Relaxed point defects in YLi3I6 (C2/m)

Each is one defect in a periodic cell, named by the atoms that it adds and removes. Nearby atoms may have rearranged, and its site needn't be the most stable one. Unless it was free, the lattice is the bulk crystal's, which may come from another functional.

Te in place of one I atom (I29Li15TeY5, charge -1), relaxed in r2SCAN+rVV10:
50
Lattice="9.9498 0 -6.9511 8.5711 6.4124 6.9475 8.5711 -6.4124 6.9475" pbc="T T T"
Li 12.294 0.143 -3.664
Li 4.989 0.001 -3.469
I 13.661 -2.096 -1.842
I 13.678 2.126 -1.783
I 9.904 -0.002 -1.692
Y 7.414 0.023 -0.003
Y 14.824 -0.01 -0.021
Y 18.611 -6.254 0.113
I 4.973 0.032 1.734
I 12.335 -0.014 1.69
I 19.73 0.049 1.682
I 16.002 6.365 1.685
I 12.298 -4.297 1.801
Te 19.71 -4.243 1.787
I 8.591 -2.097 1.808
I 15.976 -2.093 1.81
I 8.611 2.127 1.815
I 15.979 2.092 1.82
I 12.285 4.299 1.819
I 19.692 4.28 1.819
Li 17.398 -4.519 3.287
Li 20.792 -2.178 3.269
Li 9.855 -4.499 3.51
Li 6.168 -1.953 3.486
Li 13.553 -1.982 3.472
Li 9.846 -0.013 3.475
Li 17.271 -0.005 3.466
Li 13.546 1.918 3.452
Li 20.959 1.991 3.454
Li 6.182 2.053 3.548
Li 9.805 4.502 3.496
Li 17.274 4.508 3.458
I 7.385 -4.296 5.07
I 14.833 -4.303 5.101
I 11.118 -2.104 5.114
I 11.121 2.103 5.108
I 18.514 2.119 5.132
I 7.437 4.345 5.137
I 14.82 4.301 5.142
I 18.459 -2.094 5.156
I 7.376 0.011 5.249
I 14.761 0.002 5.23
I 22.152 -0.02 5.178
I 11.098 6.39 5.209
Y 19.709 -0.004 6.921
Y 12.278 -0.01 6.959
I 17.204 0.021 8.632
I 13.501 -2.093 8.745
I 13.459 2.125 8.734
Li 14.73 -0.02 10.465

Te in place of one I atom (I29Li15TeY5, charge +1), loosely relaxed in r2SCAN+rVV10:
50
Lattice="9.9498 0 -6.9511 8.5711 6.4124 6.9475 8.5711 -6.4124 6.9475" pbc="T T T"
Li 12.636 -0.188 -3.329
I 13.599 2.069 -1.869
I 9.899 0.182 -1.781
I 13.737 -2.186 -1.736
Y 7.416 -0.014 -0.044
Y 14.84 0.046 -0.006
Te 19.962 -3.975 1.316
I 16.121 -6.226 1.703
I 16.162 -2.059 1.715
I 12.346 -0.133 1.693
I 4.963 -0.021 1.694
I 8.52 2.219 1.683
I 8.675 -2.035 1.826
I 19.755 0.216 1.768
I 15.963 2.146 1.821
I 12.282 4.261 1.758
I 12.252 -4.31 1.868
I 19.736 4.502 1.874
Li 13.816 -2.11 3.166
Li 9.614 0.236 3.239
Li 9.803 -4.671 3.382
Li 20.914 -1.903 3.39
Li 13.522 1.858 3.435
Li 9.785 4.418 3.362
Li 17.267 4.605 3.449
Li 13.542 6.34 3.438
Li 6.215 -1.929 3.488
Li 17.275 0.096 3.487
Li 6.124 1.969 3.46
Li 17.001 -4.264 3.639
Li 21.01 2.014 3.601
I 7.394 -4.334 5.008
I 18.52 -2.083 5.05
I 11.065 1.882 5.054
I 14.856 4.281 5.106
I 14.66 -4.323 5.167
I 14.631 -0.202 5.182
I 7.373 0.047 5.228
I 18.524 2.157 5.178
I 7.412 4.274 5.16
I 11.06 6.244 5.152
I 22.204 -0.008 5.266
I 10.806 -2.553 5.975
Y 8.599 -6.378 6.862
Y 19.703 -0.004 6.92
Y 12.309 0.051 7.089
I 17.166 -0.031 8.541
I 13.488 2.202 8.723
I 13.522 -2.039 8.856
Li 14.737 -0.015 10.455

Te in place of one I atom (I29Li15TeY5, charge +3), relaxed in r2SCAN+rVV10:
50
Lattice="9.9498 0 -6.9511 8.5711 6.4124 6.9475 8.5711 -6.4124 6.9475" pbc="T T T"
Li 12.507 -0.272 -3.222
I 13.474 2.084 -1.915
I 13.822 -2.156 -1.678
I 9.958 -0.024 -1.61
Y 7.405 -0.084 0.031
Y 14.805 0.208 -0.039
Te 18.677 -2.53 0.171
I 4.84 -0.058 1.633
I 16.194 -2.099 1.698
I 19.77 -0.148 1.655
I 8.561 2.141 1.715
I 16.262 -6.153 1.811
I 12.363 -4.372 1.819
I 12.463 -0.22 1.809
I 16.06 2.141 1.846
I 12.305 4.225 1.829
I 8.582 -2.121 1.907
I 19.771 4.379 1.873
Li 6.046 1.954 3.226
Li 9.918 -4.52 3.263
Li 9.776 0.143 3.33
Li 6.147 -1.739 3.44
Li 9.873 4.43 3.404
Li 13.65 -2.291 3.467
Li 13.598 1.906 3.486
Li 17.278 4.533 3.538
Li 13.57 6.283 3.488
Li 17.304 0.146 3.62
Li 21.116 -1.912 3.67
Li 21.202 2.095 3.942
Li 17.18 -4.438 3.963
I 18.564 -2.122 5.028
I 7.28 0.263 5.142
I 11.125 2.039 5.141
I 14.855 4.233 5.133
I 7.329 4.251 5.067
I 14.719 -4.368 5.197
I 7.415 -4.296 5.208
I 14.824 -0.207 5.19
I 18.645 2.099 5.163
I 11.01 -6.36 5.259
I 11.054 -2.225 5.254
I 22.297 -0.06 5.374
Y 12.428 0.052 6.918
Y 8.54 6.162 6.858
Y 19.72 -0.082 6.977
I 17.18 -0.025 8.621
I 13.303 -2.267 8.675
I 13.438 2.019 8.904
Li 14.584 -0.32 10.182

Te in place of one I atom (I29Li15TeY5, atomic moments summing to 0.6 μB), loosely relaxed in r2SCAN+rVV10:
50
Lattice="9.9498 0 -6.9511 8.5711 6.4124 6.9475 8.5711 -6.4124 6.9475" pbc="T T T"
Y 9.95 -0.012 -6.925
Li 12.599 -0.095 -3.548
I 9.926 0.147 -1.872
I 13.699 -2.134 -1.821
I 13.691 2.108 -1.823
I 2.498 0.021 -1.674
Y 7.483 0.042 -0.056
Y 14.835 0.014 -0.023
I 19.728 -0.05 1.692
I 5.005 0.004 1.676
I 12.336 0.016 1.665
I 12.304 -4.288 1.809
I 8.649 -2.075 1.753
I 15.978 -2.081 1.821
I 8.619 2.144 1.793
I 16.003 2.107 1.813
I 12.27 4.317 1.834
I 19.707 4.266 1.809
Te 19.646 -4.351 1.97
Li 17.028 -4.356 3.283
Li 6.201 -1.949 3.443
Li 17.272 4.492 3.423
Li 9.874 -4.464 3.49
Li 20.855 -2.087 3.452
Li 13.528 -1.927 3.462
Li 9.861 0.025 3.46
Li 17.268 0.031 3.499
Li 13.543 1.95 3.452
Li 20.953 1.897 3.46
Li 6.184 1.992 3.464
Li 9.833 4.504 3.485
Li 13.541 6.406 3.467
I 7.446 -4.273 5.149
I 14.767 -4.289 5.119
I 11.102 -2.102 5.126
I 11.12 2.111 5.127
I 18.543 2.149 5.121
I 7.401 4.299 5.103
I 14.864 4.322 5.118
I 18.45 -2.061 5.179
I 7.389 0.008 5.224
I 14.754 0.017 5.235
I 22.148 -0.05 5.207
Y 19.688 0.021 6.941
Y 12.284 0 6.956
I 24.548 -0.055 8.59
I 13.429 -2.128 8.749
I 17.197 0.051 8.67
I 13.46 2.105 8.775
Li 14.708 -0.01 10.444

Te in place of one I atom (I29Li15TeY5, charge +2, atomic moments summing to 0.6 μB), relaxed in r2SCAN+rVV10:
50
Lattice="9.9498 0 -6.9511 8.5711 6.4124 6.9475 8.5711 -6.4124 6.9475" pbc="T T T"
Li 12.512 -0.26 -3.199
I 13.61 2.048 -1.942
I 13.74 -2.191 -1.688
I 9.912 0.022 -1.729
Y 7.419 -0.036 0.006
Y 14.837 0.088 0.018
Te 18.856 -3.493 0.37
I 4.876 -0.033 1.653
I 12.367 0.07 1.736
I 16.152 -6.318 1.765
I 12.387 -4.337 1.758
I 19.818 0.052 1.761
I 8.562 2.116 1.788
I 16.055 2.17 1.798
I 12.319 4.289 1.839
I 8.591 -2.113 1.853
I 15.964 -2.05 1.874
I 19.82 4.34 1.864
Li 10.029 -4.426 3.177
Li 6.11 -1.783 3.405
Li 9.853 0.117 3.436
Li 6.141 1.873 3.384
Li 9.914 4.406 3.437
Li 13.561 -1.89 3.482
Li 17.292 0.101 3.518
Li 13.588 2.027 3.518
Li 17.252 4.427 3.539
Li 13.565 6.373 3.482
Li 21.101 -1.864 3.621
Li 21.102 1.899 3.673
Li 17.036 -4.409 3.798
I 18.579 -2.161 5.026
I 11.146 -2.02 5.067
I 7.359 4.271 5.058
I 14.817 4.278 5.15
I 11.018 -6.313 5.224
I 14.699 -4.326 5.216
I 18.589 2.086 5.17
I 11.12 2.177 5.185
I 7.316 -4.24 5.251
I 7.391 -0.04 5.274
I 14.778 0.039 5.26
I 22.289 -0.062 5.353
Y 8.591 6.178 6.931
Y 19.718 -0.063 6.952
Y 12.312 0.1 6.967
I 13.251 -2.295 8.602
I 17.223 -0.034 8.674
I 13.634 1.993 8.986
Li 14.613 -0.464 10.122
